Relaxed structures: SrFI on CdI2

In the stack, the two sheets are strained by up to about 3% to share a cell.

The stack (Cd12F22I46Sr22), relaxed in r2SCAN+rVV10:
102
Lattice="13.0392 0 0 -4.1197 14.6903 0 0 0 27.302" pbc="T T F"
I 2.192 1.228 7.022
I 6.543 1.23 7.015
I 10.889 1.225 7.022
I 0.077 4.897 7.028
I 4.42 4.898 7.026
I 8.769 4.9 7.023
I -2.04 8.569 7.021
I 2.307 8.567 7.026
I 6.648 8.568 7.023
I 0.194 12.244 7.014
I 4.54 12.24 7.021
I 8.881 12.242 7.018
Cd 4.346 0 8.718
Cd 8.695 0.002 8.722
Cd 13.036 0.001 8.725
Cd 2.227 3.671 8.734
Cd 6.576 3.672 8.727
Cd 10.923 3.672 8.73
Cd 0.113 7.345 8.731
Cd 4.46 7.346 8.733
Cd 8.806 7.341 8.729
Cd -2.004 11.017 8.72
Cd 2.347 11.017 8.723
Cd 6.689 11.02 8.73
I 4.393 2.432 10.429
I 8.751 2.454 10.425
I 6.605 6.113 10.444
I 10.96 6.128 10.443
I 0.139 9.808 10.421
I 4.487 9.794 10.449
I 8.822 9.784 10.422
I -1.97 13.449 10.405
I 2.389 13.48 10.402
I 6.728 13.465 10.44
I 0.046 2.445 10.452
I 2.265 6.12 10.46
I 11.379 0.84 14.264
I 7.437 2.168 14.285
I 3.514 3.52 14.284
I -0.406 4.842 14.264
I 8.702 6.18 14.265
I 4.77 7.515 14.263
I 0.848 8.837 14.293
I 9.964 10.193 14.29
I 6.019 11.519 14.265
I 2.08 12.843 14.313
I -1.842 14.208 14.31
Sr 4.864 0.841 15.947
Sr 0.932 2.177 15.941
Sr 10.043 3.51 15.938
Sr 6.11 4.846 15.939
Sr 2.181 6.179 15.939
Sr -1.749 7.513 15.94
Sr 7.357 8.85 15.938
Sr 3.43 10.183 15.941
Sr -0.502 11.52 15.948
Sr 8.604 12.858 15.942
Sr 4.677 14.193 15.942
F 0.307 0.169 17.298
F 6.83 0.169 17.307
F 2.9 1.508 17.309
F 9.42 1.506 17.296
F 5.488 2.842 17.296
F 12.008 2.841 17.303
F 1.556 4.178 17.298
F 8.078 4.178 17.304
F 4.148 5.513 17.304
F 10.667 5.511 17.295
F 0.214 6.845 17.305
F 6.735 6.847 17.295
F 2.805 8.183 17.298
F 9.323 8.184 17.304
F -1.127 9.517 17.297
F 5.394 9.518 17.305
F 1.463 10.853 17.308
F 7.982 10.855 17.296
F -2.468 12.189 17.307
F 4.055 12.188 17.296
F 0.12 13.527 17.299
F 6.64 13.528 17.305
Sr 11.384 0.839 18.664
Sr 7.453 2.174 18.662
Sr 3.522 3.509 18.662
Sr -0.408 4.844 18.663
Sr 8.701 6.18 18.663
Sr 4.769 7.515 18.663
Sr 0.839 8.85 18.661
Sr 9.948 10.186 18.663
Sr 6.017 11.522 18.663
Sr 2.086 12.857 18.661
Sr -1.845 14.193 18.661
I 4.864 0.838 20.328
I 0.934 2.173 20.328
I 10.042 3.509 20.327
I 6.112 4.845 20.328
I 2.181 6.18 20.328
I -1.75 7.515 20.328
I 7.358 8.851 20.328
I 3.428 10.186 20.327
I -0.503 11.521 20.328
I 8.605 12.857 20.328
I 4.675 14.193 20.327
